Relaxed point defects in SeTe2Mg3 (Cmc21)

Each is one defect in a periodic cell, named by the atoms that it adds and removes. Nearby atoms may have rearranged, and its site needn't be the most stable one. Unless it was free, the lattice is the bulk crystal's, which may come from another functional.

Se in place of one Mg atom (Mg23Se9Te16, charge -3, atomic moments summing to 0.6 μB), relaxed in r2SCAN+rVV10:
48
Lattice="0 -7.6758 7.2034 0 -7.6758 -7.2034 13.343 0 0" pbc="T T T"
Te 8.983 -8.932 -3.69
Se 0.084 -8.837 -3.699
Te 4.606 -8.908 -3.599
Te 2.265 -5.082 -3.632
Te 11.25 -5.066 -3.647
Se 6.665 -4.972 -3.501
Mg 11.369 -10.112 -2.853
Mg 8.848 -6.258 -2.895
Mg 2.177 -10.091 -2.766
Mg 4.542 -6.234 -2.702
Mg 6.786 -10.316 -2.581
Mg 0.128 -6.47 -2.633
Te 8.829 -6.485 -0.052
Te 4.21 -13.948 0.037
Te 2.358 -10.244 -0.023
Se 6.655 -10.162 0.019
Te 11.254 -10.234 -0.034
Se 0.123 -6.57 -0.02
Te 2.278 -2.433 0.033
Te 4.578 -6.181 0.089
Te 11.302 -3.028 0.117
Se 6.9 -2.467 0.069
Se 0.663 -13.838 0.171
Te 8.474 -13.769 0.249
Mg 9.197 -1.145 0.631
Mg 11.441 -12.974 0.724
Mg 4.548 -8.863 0.798
Mg 2.094 -5.096 0.8
Mg 4.72 -1.185 0.779
Mg 13.307 -0.949 0.832
Mg 8.843 -9.119 0.865
Mg 11.285 -5.591 0.884
Mg 0.22 -8.94 1.001
Mg 6.249 -12.492 1.112
Mg 6.833 -4.857 1.092
Se 0.15 -8.873 3.601
Te 4.592 -8.881 3.625
Te 2.204 -5.093 3.578
Te 11.248 -5.122 3.616
Te 8.985 -8.937 3.668
Se 6.822 -5.048 3.683
Mg 2.218 -10.183 4.449
Mg 4.617 -6.208 4.517
Mg 11.418 -10.053 4.621
Mg 6.753 -10.28 4.697
Mg 8.964 -6.293 4.734
Mg 0.051 -6.549 4.877
Se 11.399 -7.458 6.544

Te in place of one Mg atom (Mg23Se8Te17, charge +4), relaxed in r2SCAN+rVV10:
48
Lattice="0 -7.6758 7.2034 0 -7.6758 -7.2034 13.343 0 0" pbc="T T T"
Te 2.157 -5.095 -3.661
Te 4.449 -9.049 -3.62
Te 8.829 -8.964 -3.606
Se 0.029 -8.933 -3.526
Se 6.685 -5.081 -3.488
Te 11.118 -5.148 -3.521
Mg 11.201 -10.168 -2.894
Mg 4.646 -6.44 -2.88
Mg 2.103 -10.227 -2.841
Mg 6.685 -10.427 -2.69
Mg 8.751 -6.375 -2.705
Mg 13.214 -6.613 -2.513
Mg 6.688 -2.706 -2.531
Te 8.171 -14.274 -0.254
Te 5.335 -14.215 -0.108
Se 6.732 -10.198 -0.111
Te 11.168 -10.168 -0.103
Te 4.255 -6.462 -0.129
Se 0.001 -6.345 0.036
Te 8.921 -6.314 0.035
Se 6.666 -2.783 -0.01
Te 2.232 -2.504 -0.028
Te 11.173 -2.323 0.031
Se 13.256 -14.107 0.082
Te 2.136 -10.12 0.078
Mg 8.814 -8.958 0.742
Te 2.154 -12.829 0.75
Mg 4.674 -1.523 0.846
Mg 4.743 -8.993 0.856
Mg 6.564 -5.155 0.862
Mg 11.246 -5.045 0.852
Mg 8.663 -1.51 0.881
Mg 11.379 -12.575 1.033
Mg 2.072 -5.133 0.972
Mg 13.111 -8.648 1.118
Mg 0.092 -1.218 1.141
Mg 6.902 -12.251 1.291
Se 6.624 -5.054 3.412
Te 8.828 -9.086 3.51
Te 4.511 -9.046 3.581
Se 13.276 -8.908 3.636
Te 11.107 -5.171 3.659
Te 2.233 -5.228 3.787
Mg 8.661 -6.399 4.067
Mg 4.697 -6.393 4.289
Mg 2.081 -9.981 4.415
Mg 11.186 -10.141 4.466
Mg 13.29 -6.539 4.566

Te in place of one Mg atom (Mg23Se8Te17, charge +3, atomic moments summing to 0.6 μB), loosely relaxed in r2SCAN+rVV10:
48
Lattice="0 -7.6758 7.2034 0 -7.6758 -7.2034 13.343 0 0" pbc="T T T"
Te 4.473 -9.025 -3.62
Te 8.875 -8.966 -3.61
Te 11.142 -5.169 -3.619
Te 2.237 -5.11 -3.623
Se 0.03 -8.946 -3.544
Se 6.728 -5.044 -3.461
Mg 11.231 -10.195 -2.854
Mg 2.119 -10.211 -2.827
Mg 4.689 -6.417 -2.846
Mg 6.705 -10.387 -2.669
Mg 8.8 -6.363 -2.724
Mg 13.264 -6.591 -2.574
Mg 6.715 -2.671 -2.501
Te 8.142 -14.242 -0.199
Te 11.192 -10.232 -0.073
Se 6.769 -10.148 -0.084
Te 4.31 -6.403 -0.095
Se 13.065 -14.333 -0.036
Te 5.158 -14.033 0
Se 0.001 -6.4 -0.005
Te 8.868 -6.316 0.021
Se 6.619 -2.703 0.024
Te 2.203 -2.52 -0.016
Te 11.113 -2.474 -0.016
Te 2.321 -10.057 0.055
Te 2.056 -12.792 0.769
Mg 8.871 -8.949 0.757
Mg 11.231 -5.146 0.837
Mg 4.605 -1.412 0.831
Mg 11.29 -12.759 0.883
Mg 4.809 -8.911 0.921
Mg 2.054 -5.155 0.944
Mg 6.566 -5.072 0.911
Mg 8.677 -1.487 0.867
Mg 13.257 -8.752 1.024
Mg 13.335 -1.296 1.107
Mg 6.916 -12.21 1.311
Te 8.858 -9.052 3.53
Se 6.611 -5.033 3.465
Se 13.315 -8.962 3.562
Te 11.089 -5.185 3.631
Te 4.536 -8.979 3.652
Te 2.161 -5.215 3.758
Mg 8.645 -6.376 4.162
Mg 11.222 -10.18 4.409
Mg 2.105 -10.02 4.421
Mg 4.633 -6.312 4.365
Mg 13.242 -6.614 4.553

Te in place of one Mg atom (Mg23Se8Te17, charge +1, atomic moments summing to 0.6 μB), relaxed in r2SCAN+rVV10:
48
Lattice="0 -7.6758 7.2034 0 -7.6758 -7.2034 13.343 0 0" pbc="T T T"
Te 4.521 -8.973 -3.593
Te 8.872 -8.982 -3.595
Se 13.333 -8.923 -3.572
Te 2.204 -5.154 -3.555
Te 11.151 -5.163 -3.583
Se 6.691 -5.055 -3.533
Mg 2.12 -10.148 -2.886
Mg 11.236 -10.189 -2.796
Mg 4.598 -6.325 -2.766
Mg 8.781 -6.34 -2.76
Mg 6.704 -10.377 -2.585
Mg 13.334 -6.55 -2.586
Se 13.017 -14.298 -0.055
Te 8.768 -14.079 -0.032
Te 4.719 -14.03 -0.035
Se 6.727 -10.257 0
Te 11.188 -10.247 -0.012
Te 2.298 -9.958 -0.045
Se 0.001 -6.465 0
Te 8.834 -6.369 0.008
Te 4.472 -6.341 0.02
Se 6.656 -2.584 0.025
Te 11.12 -2.573 -0.014
Te 2.166 -2.51 0.02
Te 2.093 -12.83 0.315
Mg 8.829 -9.012 0.805
Mg 2.072 -5.185 0.831
Mg 11.228 -5.218 0.788
Mg 8.767 -1.37 0.838
Mg 11.091 -12.871 0.861
Mg 4.756 -8.939 0.921
Mg 4.557 -1.39 0.852
Mg 6.675 -4.951 1.014
Mg 6.8 -12.534 1.138
Mg 13.277 -8.803 1.056
Mg 13.274 -1.243 1.074
Te 8.863 -8.994 3.588
Se 13.338 -8.955 3.601
Te 2.143 -5.17 3.635
Te 11.127 -5.151 3.565
Se 6.677 -5.05 3.584
Te 4.496 -8.996 3.663
Mg 4.589 -6.31 4.32
Mg 2.092 -10.169 4.436
Mg 11.23 -10.183 4.417
Mg 8.757 -6.335 4.378
Mg 13.249 -6.59 4.568
Mg 6.707 -10.363 4.664

Mg in place of one Se atom (Mg25Se7Te16, charge +4), relaxed in r2SCAN+rVV10:
48
Lattice="0 -7.6758 7.2034 0 -7.6758 -7.2034 13.343 0 0" pbc="T T T"
Te 4.701 -8.822 -3.618
Te 8.645 -8.824 -3.616
Se 6.671 -5.001 -3.631
Te 2.148 -5.211 -3.354
Te 11.194 -5.211 -3.354
Se 0.001 -9.078 -3.292
Mg 2.453 -9.964 -2.904
Mg 10.892 -9.969 -2.902
Mg 4.667 -6.225 -2.649
Mg 8.673 -6.227 -2.649
Mg 6.672 -10.452 -2.527
Mg -0.001 -6.615 -2.325
Mg 0.002 -11.483 -1.891
Te 4.523 -14.153 -0.078
Te 8.817 -14.153 -0.078
Te 2.137 -10.366 -0.095
Te 11.209 -10.367 -0.094
Se 6.672 -2.704 -0.063
Se 6.673 -10.384 0.022
Te 4.485 -6.43 0.096
Te 8.859 -6.431 0.096
Te 2.23 -2.475 0.082
Te 11.116 -2.476 0.084
Se 0 -6.511 0.335
Mg 4.638 -9.071 0.809
Mg 8.708 -9.072 0.807
Mg 2.198 -5.136 0.816
Mg 11.144 -5.137 0.821
Mg 4.694 -1.401 0.837
Mg 8.651 -1.401 0.839
Mg 6.669 -12.76 1.003
Mg 0.001 -9.054 1.048
Mg 6.672 -5.006 1.048
Mg 2.712 -12.701 1.228
Mg 10.625 -12.699 1.23
Mg 0.001 -1.759 1.375
Mg 0.002 -6.599 3.117
Se 0.001 -9.042 3.583
Te 4.423 -9.028 3.564
Te 8.922 -9.03 3.562
Se 6.672 -5.088 3.608
Te 2.163 -5.032 3.712
Te 11.181 -5.037 3.718
Mg 4.61 -6.39 4.356
Mg 8.732 -6.392 4.356
Mg 2.108 -10.16 4.506
Mg 11.237 -10.16 4.508
Mg 6.672 -10.33 4.571

Mg in place of one Se atom (Mg25Se7Te16, charge -2), relaxed in r2SCAN+rVV10:
48
Lattice="0 -7.6758 7.2034 0 -7.6758 -7.2034 13.343 0 0" pbc="T T T"
Mg 12.59 -8.596 -5.985
Te 11.142 -5.204 -3.675
Te 8.892 -9.042 -3.647
Te 4.521 -8.906 -3.607
Se 6.699 -5.057 -3.62
Se 13.293 -8.945 -3.433
Te 2.236 -4.833 -3.102
Mg 2.117 -10.18 -2.88
Mg 8.796 -6.366 -2.823
Mg 4.592 -6.256 -2.763
Mg 11.24 -10.291 -2.724
Mg 6.678 -10.343 -2.57
Mg -0.001 -6.492 -2.619
Mg 1.183 -14.645 -0.314
Te 2.384 -10.046 -0.1
Te 10.95 -2.778 -0.121
Te 8.934 -14.027 0.025
Te 11.195 -10.544 0.006
Se 6.673 -10.31 0.018
Te 8.775 -6.533 -0.022
Se 13.318 -6.454 -0.031
Te 4.569 -6.3 0.019
Se 6.582 -2.584 0.016
Te 4.282 -13.902 0.098
Te 1.931 -2.214 0.262
Mg 2.099 -5.043 0.49
Mg 13.339 -8.92 0.696
Mg 8.737 -1.329 0.733
Mg 12.009 -13.434 0.801
Mg 8.87 -9.213 0.782
Mg 11.16 -5.355 0.78
Mg 4.505 -1.236 0.801
Mg 4.666 -8.923 0.905
Mg 6.673 -12.731 0.964
Mg 6.72 -4.946 1.079
Mg 1.58 -12.336 1.334
Se 13.219 -9.101 3.245
Te 2.212 -5.053 3.291
Te 11.166 -5.247 3.549
Te 8.796 -8.993 3.572
Te 4.444 -8.892 3.698
Se 6.657 -5.058 3.664
Mg 11.191 -10.237 4.313
Mg 0.125 -6.737 4.328
Mg 8.768 -6.343 4.477
Mg 4.445 -6.207 4.49
Mg 6.622 -10.373 4.63
Mg 1.91 -9.636 4.705

Mg in place of one Se atom (Mg25Se7Te16, charge -4), loosely relaxed in r2SCAN+rVV10:
48
Lattice="0 -7.6758 7.2034 0 -7.6758 -7.2034 13.343 0 0" pbc="T T T"
Mg 13.163 -8.543 -6.017
Te 11.202 -5.259 -3.844
Te 8.834 -9.015 -3.676
Te 4.458 -8.94 -3.556
Se 6.705 -5.059 -3.592
Se 13.294 -9.051 -3.384
Te 2.23 -4.762 -3.183
Mg 8.851 -6.334 -2.891
Mg 2.085 -10.303 -2.798
Mg 0.097 -6.534 -2.777
Mg 4.516 -6.238 -2.812
Mg 11.178 -10.289 -2.728
Mg 6.642 -10.359 -2.581
Mg 1.448 -14.523 -0.476
Te 11.146 -2.607 -0.174
Se 13.303 -6.486 -0.132
Te 8.767 -6.418 -0.095
Te 9.021 -14.022 -0.036
Te 11.075 -10.422 -0.005
Se 6.689 -10.305 0.009
Te 2.353 -9.986 -0.016
Te 4.607 -6.348 0.008
Se 6.635 -2.559 0.05
Te 4.48 -13.932 0.214
Mg 12.221 -13.483 0.344
Te 2.109 -2.663 0.334
Mg 11.194 -5.227 0.577
Mg 8.84 -1.324 0.696
Mg 8.819 -9.068 0.763
Mg 13.251 -8.897 0.76
Mg 2.107 -5.346 0.788
Mg 4.455 -1.302 0.833
Mg 4.69 -8.949 0.933
Mg 6.827 -12.721 0.994
Mg 6.698 -4.923 1.099
Mg 1.593 -12.402 1.304
Se 13.141 -8.941 3.318
Te 10.89 -5.115 3.308
Te 8.775 -9.001 3.566
Te 2.011 -5.245 3.563
Te 4.437 -8.967 3.708
Se 6.504 -5.091 3.684
Mg 11.209 -10.308 4.237
Mg 8.67 -6.33 4.436
Mg 4.315 -6.347 4.624
Mg 6.614 -10.378 4.661
Mg 12.864 -6.669 4.724
Mg 1.812 -9.204 4.973

Mg in place of one Se atom (Mg25Se7Te16, charge +1, atomic moments summing to 0.3 μB), relaxed in r2SCAN+rVV10:
48
Lattice="0 -7.6758 7.2034 0 -7.6758 -7.2034 13.343 0 0" pbc="T T T"
Mg 0.013 -8.478 -6.001
Te 4.575 -8.99 -3.593
Te 8.774 -8.989 -3.596
Se 6.671 -5.09 -3.566
Te 11.19 -5.199 -3.472
Se 0.001 -8.97 -3.392
Te 2.154 -5.196 -3.443
Mg 2.224 -10.061 -2.771
Mg 11.123 -10.065 -2.771
Mg 4.593 -6.343 -2.739
Mg 8.753 -6.34 -2.743
Mg 6.676 -10.452 -2.504
Mg 6.665 -2.739 -2.546
Mg 13.338 -6.585 -2.403
Mg 0.019 -12.307 -1.449
Te 2.204 -10.472 0.007
Te 11.105 -10.432 0.003
Se 6.667 -2.665 0.036
Te 4.369 -14.042 0.114
Te 8.968 -14.041 0.104
Se 6.664 -10.322 0.063
Te 4.478 -6.421 0.058
Te 8.868 -6.397 0.055
Te 2.093 -2.404 0.071
Te 11.256 -2.388 0.065
Se 13.34 -6.507 0.292
Mg 2.174 -5.07 0.764
Mg 11.171 -5.053 0.777
Mg 4.581 -1.367 0.805
Mg 8.758 -1.367 0.802
Mg 11.611 -13.202 0.94
Mg 4.551 -9.095 0.857
Mg 8.766 -9.07 0.858
Mg 13.336 -9.116 0.894
Mg 1.711 -13.266 0.988
Mg 6.672 -12.708 1.055
Mg 6.667 -5.022 1.099
Mg 0 -6.64 3.018
Se 13.341 -9.089 3.475
Te 4.47 -9.017 3.641
Te 8.863 -9.019 3.64
Te 2.196 -5.109 3.64
Te 11.15 -5.108 3.643
Se 6.669 -5.146 3.694
Mg 2.103 -10.179 4.489
Mg 11.233 -10.185 4.48
Mg 8.763 -6.398 4.541
Mg 4.579 -6.398 4.552

Mg in place of one Se atom (Mg25Se7Te16, charge -1, atomic moments summing to 0.3 μB), relaxed in r2SCAN+rVV10:
48
Lattice="0 -7.6758 7.2034 0 -7.6758 -7.2034 13.343 0 0" pbc="T T T"
Mg 12.837 -8.589 -5.92
Te 11.126 -5.196 -3.651
Te 8.867 -9.043 -3.631
Te 4.504 -8.917 -3.599
Se 6.687 -5.068 -3.623
Se 13.282 -8.915 -3.395
Te 2.216 -4.866 -3.148
Mg 2.113 -10.164 -2.861
Mg 8.775 -6.375 -2.812
Mg 4.592 -6.274 -2.763
Mg 11.21 -10.284 -2.732
Mg 6.663 -10.361 -2.566
Mg 13.316 -6.467 -2.569
Mg 1.306 -14.664 -0.517
Te 2.311 -10.124 -0.075
Te 11.054 -2.614 -0.074
Te 8.963 -14.043 0.035
Te 11.175 -10.535 0.001
Se 6.662 -10.303 0.022
Te 8.81 -6.482 -0.014
Se 13.304 -6.428 0.003
Te 4.538 -6.333 0.017
Se 6.575 -2.603 0.019
Te 4.261 -13.909 0.093
Te 1.936 -2.239 0.222
Mg 2.098 -5.072 0.547
Mg 13.301 -8.901 0.696
Mg 11.915 -13.34 0.795
Mg 8.851 -9.175 0.793
Mg 11.167 -5.241 0.776
Mg 4.505 -1.257 0.818
Mg 8.715 -1.348 0.756
Mg 4.618 -8.967 0.9
Mg 6.697 -12.705 0.979
Mg 6.697 -4.972 1.084
Mg 1.703 -12.456 1.339
Se 13.196 -9.119 3.234
Te 2.223 -5.031 3.317
Te 11.159 -5.23 3.549
Te 8.783 -9 3.583
Te 4.43 -8.904 3.696
Se 6.66 -5.075 3.674
Mg 0.111 -6.734 4.192
Mg 11.173 -10.22 4.332
Mg 8.774 -6.354 4.473
Mg 4.459 -6.221 4.466
Mg 6.61 -10.385 4.63
Mg 1.904 -9.688 4.643

Mg in place of one Se atom (Mg25Se7Te16, charge -3, atomic moments summing to 0.3 μB), relaxed in r2SCAN+rVV10:
48
Lattice="0 -7.6758 7.2034 0 -7.6758 -7.2034 13.343 0 0" pbc="T T T"
Mg 0.089 -8.433 -6.217
Te 11.19 -5.273 -3.846
Te 8.834 -8.996 -3.687
Se 6.664 -5.037 -3.582
Se 0.004 -8.908 -3.53
Te 4.477 -8.892 -3.511
Te 2.195 -4.753 -3.149
Mg 8.818 -6.32 -2.91
Mg 2.083 -10.216 -2.802
Mg 11.24 -10.184 -2.831
Mg 4.506 -6.209 -2.713
Mg 6.659 -10.325 -2.557
Mg 0.054 -6.482 -2.636
Mg 1.493 -14.357 -0.855
Te 11.248 -2.504 -0.157
Te 11.111 -10.451 -0.094
Te 8.802 -6.422 -0.112
Te 8.951 -14.014 -0.026
Se 6.673 -10.286 0.033
Te 2.27 -10.164 0.017
Se 13.298 -6.492 -0.033
Se 6.676 -2.579 0.028
Te 4.545 -6.397 0.092
Te 4.448 -13.966 0.156
Mg 12.068 -13.414 0.27
Te 2.201 -2.707 0.432
Mg 11.189 -5.157 0.585
Mg 8.863 -1.328 0.691
Mg 8.847 -9.092 0.751
Mg 13.247 -8.933 0.781
Mg 4.59 -9.034 0.947
Mg 4.541 -1.313 0.876
Mg 6.755 -12.698 1.005
Mg 2.08 -5.385 0.959
Mg 6.703 -4.952 1.054
Mg 1.648 -12.685 1.367
Se 13.123 -9.032 3.321
Te 10.922 -5.063 3.31
Te 8.793 -8.968 3.555
Se 6.567 -5.035 3.647
Te 4.389 -8.946 3.738
Te 2.005 -5.238 3.745
Mg 11.168 -10.349 4.254
Mg 8.701 -6.286 4.429
Mg 4.463 -6.289 4.537
Mg 6.609 -10.335 4.634
Mg 12.567 -6.91 4.755
Mg 1.772 -9.382 5.015

Mg in place of one Te atom (Mg25Se8Te15, charge +4), relaxed in r2SCAN+rVV10:
48
Lattice="0 -7.6758 7.2034 0 -7.6758 -7.2034 13.343 0 0" pbc="T T T"
Mg 0.031 -8.739 -6.03
Te 11.402 -5.062 -3.811
Se 6.769 -5.063 -3.566
Te 4.498 -9.094 -3.483
Te 8.955 -8.984 -3.505
Se 0.048 -8.927 -3.466
Mg 8.892 -6.296 -2.892
Mg 11.293 -10.266 -2.797
Mg 6.772 -10.449 -2.558
Mg 2.111 -10.155 -2.619
Mg 5.133 -6.648 -2.535
Mg 6.796 -2.746 -2.442
Mg 12.766 -6.836 -2.251
Mg 2.274 -12.962 -0.533
Te 9.021 -6.384 -0.101
Te 8.612 -14.218 0.001
Se 6.741 -10.28 0.009
Te 4.57 -14.138 0.094
Se 13.339 -14.002 0.092
Te 11.293 -10.223 0.055
Te 4.481 -6.407 0.094
Se 0.024 -6.251 0.112
Se 6.724 -2.703 0.1
Te 11.241 -2.453 0.103
Te 2.212 -2.48 0.185
Te 2.155 -10.288 0.279
Mg 10.92 -13.021 0.411
Mg 8.811 -9.009 0.826
Mg 4.695 -9.061 0.892
Mg 2.188 -5.128 0.911
Mg 8.791 -1.468 0.937
Mg 4.684 -1.433 0.936
Mg 6.791 -5.079 1.009
Mg 11.21 -5.076 0.97
Mg 6.652 -12.586 1.076
Mg 0.015 -8.55 1.073
Mg 13.318 -11.643 1.562
Se 0.052 -9.057 3.611
Te 8.911 -9.069 3.586
Se 6.736 -5.094 3.571
Te 4.625 -9.068 3.652
Te 11.099 -5.242 3.734
Te 2.229 -5.229 3.802
Mg 8.691 -6.461 4.434
Mg 4.792 -6.421 4.493
Mg 11.219 -10.157 4.564
Mg 13.249 -6.63 4.609
Mg 2.248 -9.624 4.745

Mg in place of one Te atom (Mg25Se8Te15, charge -2), relaxed in r2SCAN+rVV10:
48
Lattice="0 -7.6758 7.2034 0 -7.6758 -7.2034 13.343 0 0" pbc="T T T"
Mg 0.024 -8.656 -6.154
Mg 3.009 -4.645 -3.849
Te 4.675 -8.99 -3.608
Te 8.896 -9.013 -3.604
Se 0.111 -8.526 -3.6
Te 11.229 -5.135 -3.633
Se 6.697 -5.218 -3.533
Mg 2.153 -10.041 -3.105
Mg 11.413 -9.918 -2.808
Mg 8.872 -6.325 -2.835
Mg 0.59 -5.83 -2.639
Mg 6.53 -2.846 -2.585
Mg 6.72 -10.458 -2.511
Mg 1.269 -2.866 -2.484
Mg 4.473 -6.447 -2.362
Te 4.5 -14.09 -0.284
Te 2.116 -10.131 -0.309
Se 13.332 -14.04 -0.113
Se 0.06 -6.409 -0.06
Te 11.238 -2.482 -0.071
Te 8.877 -14.053 0.025
Te 11.131 -10.152 -0.023
Te 8.961 -6.361 -0.012
Se 6.705 -2.649 0.007
Se 6.663 -10.388 0.083
Te 2.216 -2.439 0.196
Te 4.662 -6.614 0.458
Mg 2.218 -5.202 0.622
Mg 2.119 -12.763 0.75
Mg 11.27 -12.817 0.803
Mg 8.724 -9.018 0.827
Mg 11.362 -5.146 0.783
Mg 8.824 -1.382 0.796
Mg 4.652 -1.263 0.811
Mg 0.039 -8.774 0.941
Mg 4.445 -9.362 0.962
Mg 6.568 -12.796 1.075
Mg 6.806 -4.988 1.088
Se 13.134 -8.743 3.517
Te 2.206 -5.123 3.481
Te 8.681 -8.971 3.618
Se 6.719 -5.127 3.649
Te 11.162 -4.95 3.575
Te 4.104 -9.458 3.723
Mg 4.545 -6.569 4.113
Mg 11.128 -10.141 4.298
Mg 8.847 -6.297 4.443
Mg 13.333 -6.409 4.526

Mg in place of one Te atom (Mg25Se8Te15, charge -4), loosely relaxed in r2SCAN+rVV10:
48
Lattice="0 -7.6758 7.2034 0 -7.6758 -7.2034 13.343 0 0" pbc="T T T"
Mg 0.881 -8.036 -5.69
Mg 2.34 -6.065 -3.797
Te 11.147 -5.161 -3.566
Se 6.894 -5.012 -3.552
Se 13.109 -9.063 -3.523
Te 4.628 -8.955 -3.542
Te 8.816 -9.043 -3.547
Mg 2.086 -10.081 -2.966
Mg 11.126 -10.337 -2.706
Mg 8.854 -6.377 -2.716
Mg 4.756 -6.108 -2.599
Mg 6.638 -10.46 -2.499
Mg 13.301 -6.647 -2.498
Mg 2.098 -5.209 -0.894
Se 13.278 -13.927 -0.162
Te 2.18 -9.968 -0.175
Te 4.389 -13.917 -0.062
Te 2.136 -2.409 -0.063
Te 8.782 -14.056 0.093
Se 6.671 -10.285 0.094
Te 11.081 -10.208 0.086
Se 13.209 -6.434 0.112
Te 8.846 -6.336 0.077
Se 6.631 -2.542 0.066
Te 11.25 -2.405 0.097
Te 4.562 -6.352 0.209
Mg 11.239 -5.049 0.849
Mg 8.816 -1.409 0.828
Mg 11.218 -12.887 0.856
Mg 4.548 -9.01 0.912
Mg 8.737 -8.995 0.926
Mg 4.432 -1.244 0.854
Mg 1.905 -12.515 0.991
Mg 6.543 -12.678 1.092
Mg 13.325 -8.772 1.064
Mg 6.666 -4.9 1.115
Te 2.179 -5.057 3.418
Se 0.028 -8.947 3.608
Te 11.069 -5.267 3.635
Te 4.357 -9.093 3.667
Te 8.864 -9.042 3.708
Se 6.671 -5.142 3.688
Mg 1.939 -10.953 3.87
Mg 4.41 -6.349 4.347
Mg 11.338 -10.185 4.549
Mg 0.136 -6.518 4.5
Mg 8.728 -6.405 4.517
Mg 6.584 -10.351 4.675

Mg in place of one Te atom (Mg25Se8Te15, charge +1, atomic moments summing to 0.3 μB), loosely relaxed in r2SCAN+rVV10:
48
Lattice="0 -7.6758 7.2034 0 -7.6758 -7.2034 13.343 0 0" pbc="T T T"
Mg 0.003 -8.83 -6.098
Te 8.864 -8.993 -3.574
Te 11.222 -5.192 -3.577
Se 6.656 -5.063 -3.552
Te 4.469 -8.81 -3.499
Se 0.083 -8.733 -3.506
Mg 2.132 -10.084 -2.795
Mg 11.311 -10.071 -2.777
Mg 8.793 -6.33 -2.77
Mg 4.298 -6.062 -2.777
Mg 1.922 -3.181 -2.614
Mg 6.646 -10.312 -2.537
Mg 0.253 -6.272 -2.497
Mg 2.023 -12.954 -0.547
Se 13.255 -14.199 -0.046
Te 8.888 -14.059 -0.008
Te 11.155 -10.204 0.003
Te 4.416 -6.265 0.041
Te 8.815 -6.344 0.019
Se 6.653 -2.541 0.031
Te 11.178 -2.543 0.038
Te 4.516 -14.003 0.066
Te 2.247 -10.258 0.111
Se 6.654 -10.266 0.061
Se 0.004 -6.514 0.112
Te 2.195 -2.559 0.13
Mg 11.244 -12.845 0.845
Mg 8.781 -8.997 0.839
Mg 11.229 -5.211 0.822
Mg 8.792 -1.36 0.846
Mg 4.65 -8.879 0.857
Mg 2.019 -5.195 0.931
Mg 4.565 -1.352 0.93
Mg 6.664 -4.905 1.038
Mg 6.827 -12.629 1.077
Mg 13.305 -8.887 1.123
Mg 3.624 -11.88 2.198
Te 8.847 -8.942 3.626
Te 11.188 -5.096 3.608
Se 6.627 -5.021 3.628
Te 4.316 -9.158 3.659
Se 0.078 -9.143 3.672
Te 2.145 -5.196 3.797
Mg 11.207 -10.218 4.438
Mg 4.638 -6.433 4.406
Mg 8.775 -6.255 4.401
Mg 6.676 -10.355 4.642
Mg 13.16 -6.772 4.581

Mg in place of one Te atom (Mg25Se8Te15, charge -1, atomic moments summing to 0.2 μB), relaxed in r2SCAN+rVV10:
48
Lattice="0 -7.6758 7.2034 0 -7.6758 -7.2034 13.343 0 0" pbc="T T T"
Mg 13.341 -8.674 -6.085
Mg 2.907 -4.605 -3.914
Te 11.215 -5.101 -3.654
Te 4.621 -9.018 -3.6
Te 8.873 -9.025 -3.623
Se 6.83 -5.141 -3.59
Se 0.096 -8.53 -3.529
Mg 2.113 -10.052 -2.97
Mg 11.38 -9.935 -2.796
Mg 8.917 -6.362 -2.806
Mg 4.722 -6.402 -2.67
Mg 0.415 -5.852 -2.594
Mg 6.549 -2.784 -2.606
Mg 6.704 -10.479 -2.543
Mg 1.267 -2.872 -2.334
Te 4.607 -14.139 -0.235
Te 2.139 -10.2 -0.179
Se 0.001 -14.084 -0.083
Te 11.244 -2.494 -0.052
Te 8.913 -14.042 -0.012
Se 6.656 -10.339 0.045
Te 11.146 -10.149 -0.018
Se 0.055 -6.413 -0.007
Te 8.932 -6.366 -0.008
Se 6.722 -2.648 -0.02
Te 4.531 -6.482 0.158
Te 2.205 -2.445 0.27
Mg 2.209 -12.918 0.604
Mg 11.289 -12.808 0.777
Mg 8.741 -9.024 0.812
Mg 2.127 -5.175 0.832
Mg 11.325 -5.156 0.806
Mg 8.826 -1.367 0.776
Mg 4.678 -1.324 0.827
Mg 4.487 -9.192 0.89
Mg 6.659 -12.735 1.033
Mg 0.034 -8.796 0.979
Mg 6.728 -5.006 1.016
Te 8.687 -8.938 3.598
Se 13.168 -8.811 3.557
Se 6.661 -5.15 3.583
Te 2.216 -5.148 3.62
Te 11.177 -4.967 3.591
Te 4.119 -9.422 3.668
Mg 4.553 -6.592 4.193
Mg 11.096 -10.116 4.325
Mg 8.822 -6.27 4.404
Mg 13.304 -6.473 4.554

Mg in place of one Te atom (Mg25Se8Te15, charge -3, atomic moments summing to 0.2 μB), relaxed in r2SCAN+rVV10:
48
Lattice="0 -7.6758 7.2034 0 -7.6758 -7.2034 13.343 0 0" pbc="T T T"
Mg 1.009 -7.747 -5.448
Se 13.16 -9.201 -3.587
Te 4.525 -9.024 -3.622
Te 8.814 -9.021 -3.583
Mg 2.002 -5.406 -3.642
Se 6.727 -5.118 -3.579
Te 11.292 -5.274 -3.54
Mg 2.066 -10.264 -2.945
Mg 8.851 -6.334 -2.801
Mg 11.101 -10.348 -2.735
Mg 4.549 -6.328 -2.718
Mg 6.641 -10.416 -2.553
Mg 6.629 -2.753 -2.58
Mg 0.077 -6.967 -2.346
Mg 1.969 -5.095 -0.667
Se 13.324 -13.949 -0.175
Te 2.186 -9.986 -0.169
Te 4.443 -13.952 -0.054
Se 6.65 -10.278 0.043
Te 8.801 -6.38 0.005
Se 6.674 -2.588 0.007
Te 8.827 -14.07 0.078
Te 11.101 -10.252 0.062
Te 4.492 -6.31 0.085
Te 11.256 -2.472 0.08
Te 2.102 -2.267 0.077
Se 13.181 -6.488 0.185
Mg 2.018 -12.581 0.829
Mg 4.55 -8.964 0.845
Mg 11.157 -5.099 0.822
Mg 8.848 -1.434 0.794
Mg 4.549 -1.291 0.769
Mg 11.271 -12.92 0.873
Mg 8.749 -9.026 0.872
Mg 6.61 -12.668 1.049
Mg 13.318 -8.844 1.103
Mg 6.65 -4.944 1.058
Te 2.182 -5.172 3.37
Te 4.494 -8.977 3.624
Se 13.32 -8.931 3.643
Te 11.031 -5.275 3.613
Se 6.69 -5.11 3.644
Te 8.884 -9.101 3.656
Mg 2.08 -10.34 4.385
Mg 4.467 -6.28 4.366
Mg 11.32 -10.285 4.55
Mg 0.07 -6.506 4.497
Mg 8.714 -6.45 4.5
